Relaxed surfaces of Cs2S4O13 (P-1)

Miller indices refer to the conventional cell with roughly a = 7.9 Å, b = 8.3 Å, c = 10.4 Å, alpha = 107.2°, beta = 106.7°, gamma = 93.6°. A slab's termination, or an adsorbate's site, needn't be the most stable one. Unless it was free, the lattice is the bulk crystal's, which may come from another functional.

A (21-3) slab (16 Cs, 104 O and 32 S atoms), relaxed in r2SCAN+rVV10 with the first 78 atoms held:
152
Lattice="11.517 0 0 -3.9162 18.4616 0 0 0 30.7845" pbc="T T F"
O 7.157 6.016 12.435
O 3.442 16.889 12.574
O 3.556 13.085 12.674
S -2.26 16.212 12.673
O 0.905 0.925 12.878
O 2.091 7.79 12.855
O -0.868 16.079 12.919
O 6.361 17.399 12.89
O -0.124 3.751 12.997
O 3.958 10.739 13.22
S 1.364 3.916 13.284
O 0.787 12.428 13.314
O 8.991 3.392 13.382
O 1.558 5.548 13.474
S 4.008 12.117 13.633
O 7.55 0.57 13.748
Cs 9.101 7.978 13.747
Cs 5.41 3.246 13.794
S 3.352 17.623 13.803
O -2.926 16.785 13.931
O 1.548 17.573 13.965
Cs 4.954 7.917 14.15
Cs 8.646 12.649 14.103
O 6.505 15.326 14.148
S 6.787 16.735 14.094
S 10.047 3.779 14.264
O 0.981 10.348 14.423
O 5.065 12.504 14.515
O 1.752 3.468 14.583
S 1.174 11.98 14.613
O 10.098 5.157 14.677
O 2.663 12.145 14.9
O 0.447 8.106 15.042
O 1.634 14.971 15.019
O 3.778 16.959 15.006
O -0.51 18.278 14.978
O 10.499 2.81 15.223
S 0.882 18.146 15.224
O 6.698 17.468 15.323
O 6.899 9.88 15.462
O 7.013 6.076 15.562
S 1.197 9.203 15.561
O 5.548 0.781 15.742
O 2.589 9.07 15.807
O -1.699 10.39 15.778
O 0.446 12.377 15.766
O -0.584 15.203 15.885
O 7.415 3.73 16.107
O 4.244 5.419 16.201
S 0.905 15.369 16.172
O -2.986 14.844 16.27
O 1.099 17.001 16.362
S 7.465 5.108 16.521
Cs 1.041 0.969 16.635
O 7.091 12.022 16.636
S 6.809 10.613 16.69
Cs 4.95 14.699 16.681
O 0.531 9.775 16.819
O 5.005 10.564 16.853
Cs 8.411 0.908 17.038
Cs 0.586 5.64 16.991
O -1.555 8.317 17.036
S -1.273 9.726 16.982
S -1.929 15.231 17.151
O 4.437 3.338 17.31
O 8.522 5.495 17.403
S 4.631 4.971 17.5
O 1.292 14.92 17.471
O -1.879 16.609 17.565
O 6.12 5.136 17.787
O 3.904 1.096 17.93
O 5.09 7.962 17.907
O 7.235 9.949 17.894
O 2.947 11.269 17.866
S 4.339 11.137 18.111
O -1.477 14.263 18.11
O -1.362 10.459 18.21
O 10.355 2.871 18.349
O -1.666 12.576 8.25
O 3.767 5.683 9.349
S -0.893 13.068 9.352
O 0.482 12.646 9.462
O 3.998 1.491 9.632
Cs 7.24 13.935 9.749
O -1.161 14.42 9.772
O 6.769 6.433 10.035
O -0.899 10.045 9.995
O 5.803 10.56 10.07
O 8.254 10.464 10.191
O 1.162 0.95 10.434
O 0.626 17.669 10.367
O 3.803 7.85 10.539
S 4.514 0.618 10.63
S 3.773 6.42 10.555
Cs 2.193 10.405 10.723
S -1.855 10.703 10.821
O -1.668 12.259 10.757
O 6.635 4.138 10.956
S 6.726 5.551 11.147
O 2.091 6.069 11.095
S 6.742 10.535 11.153
Cs 9.321 1.237 11.323
O 5.523 1.126 11.524
Cs 1.436 14.966 11.54
O -2.502 17.324 11.549
S 1.627 0.528 11.71
O 4.565 5.833 11.667
O 6.895 11.791 11.858
O 3.101 0.669 11.96
O -0.006 6.779 12.013
O 6.816 9.347 11.958
O 2.107 3.531 12.141
O -1.879 10.403 12.224
O -2.977 15.084 12.162
S 1.38 6.679 12.314
S 4.615 2.207 18.471
O 3.888 5.356 18.643
O 5.056 12.264 18.623
O 3.959 16.945 18.56
O 6.001 2.108 18.771
O 2.894 8.217 18.824
O 6.781 18.001 18.827
O 6.701 15.557 18.926
O 1.43 3.053 19.118
S 4.369 8.359 19.074
O 4.581 10.025 19.235
Cs 0.643 12.382 19.244
O 0.473 7.761 19.261
Cs 8.192 7.65 19.462
S 10.786 3.336 19.638
S 6.854 16.814 19.632
O 3.905 2.818 19.69
O -0.64 4.748 19.828
O 3.747 15.089 20.028
S 3.935 16.645 19.963
Cs -0.114 16.943 20.062
O 2.193 1.037 20.245
S 2.223 2.467 20.229
S 1.481 8.268 20.154
O 4.834 7.937 20.35
O 1.453 9.679 20.417
O 5.342 16.884 20.593
O 10.743 2.454 20.75
O 7.793 16.788 20.714
O 2.978 17.303 20.789
O 3.24 12.928 21.012
Cs 6.356 13.413 21.035
O 1.997 7.396 21.153
O 1.598 14.702 21.322
O 2.228 3.204 21.435
S 2.972 14.28 21.433
O 3.745 14.772 22.534

A (1-10) slab (8 Cs, 52 O and 16 S atoms), relaxed in r2SCAN+rVV10 with the first 26 atoms held:
76
Lattice="10.3567 0 0 4.727 10.0473 0 0 0 28.2369" pbc="T T F"
S 3.867 1.008 12.126
S 1.628 3.002 12.272
O 2.636 4.011 12.334
O 2.156 1.592 12.512
S 4.766 8.532 12.457
O 14.681 9.88 12.515
O 8.468 9.774 12.747
O 4.688 1.987 12.782
Cs 10.599 6.863 12.77
O 7.565 6.945 12.888
O 10.763 3.153 12.981
O 4.971 7.787 13.657
Cs 7.698 1.279 14.091
Cs 5.318 4.7 14.146
O 12.772 8.24 14.58
O 2.254 2.826 15.256
O 10.178 9.081 15.349
O 8.329 3.993 15.455
O 9.275 6.252 15.49
Cs 7.144 9.163 15.467
O 10.86 4.387 15.725
O 3.062 6.146 15.722
S 12.977 7.494 15.779
O 10.38 1.968 15.903
S 11.388 2.977 15.964
S 9.15 4.971 16.111
Cs 9.782 6.138 8.477
O 10.516 2.985 8.598
O 4.394 7.358 9.324
O 7.778 3.864 9.397
O 10.613 8.778 9.467
O 6.858 0.976 9.556
O 0.663 0.837 9.738
S 10.604 2.186 9.777
Cs 4.759 3.755 9.781
O 13.151 9.082 9.803
O 12.503 6.72 10.089
S 13.588 7.659 10.082
S 11.414 9.744 10.161
O 7.906 7.347 10.494
O 9.306 2.259 10.624
O 3.852 1.06 10.691
O 11.68 3.051 10.655
S 8.32 3.71 10.724
O 9.278 4.724 11.092
O 6.055 5.94 11.281
O 5.994 8.452 11.541
S 7.022 6.973 11.555
O 11.414 9.666 11.598
O 7.408 3.273 11.743
O 3.626 7.647 11.689
O 5.608 2.706 16.494
O 14.117 8.379 16.548
O 6.33 6.36 16.638
O 11.749 7.574 16.696
S 10.721 9.053 16.682
O 6.961 0.039 16.956
O 3.738 1.255 17.145
S 4.696 2.269 17.513
O 9.164 4.919 17.546
O 11.693 2.928 17.581
O 3.71 3.72 17.613
O 9.837 8.68 17.743
S 6.329 6.282 18.076
O 5.24 9.307 18.148
S 4.155 8.367 18.154
O 4.592 6.944 18.433
Cs 8.257 2.224 18.456
S 2.412 3.793 18.46
O 12.353 5.142 18.499
O 6.159 5.003 18.681
O 5.238 2.115 18.84
O 7.131 7.248 18.77
O 13.35 8.669 18.913
O 2.5 2.994 19.639
Cs 7.962 9.888 19.76
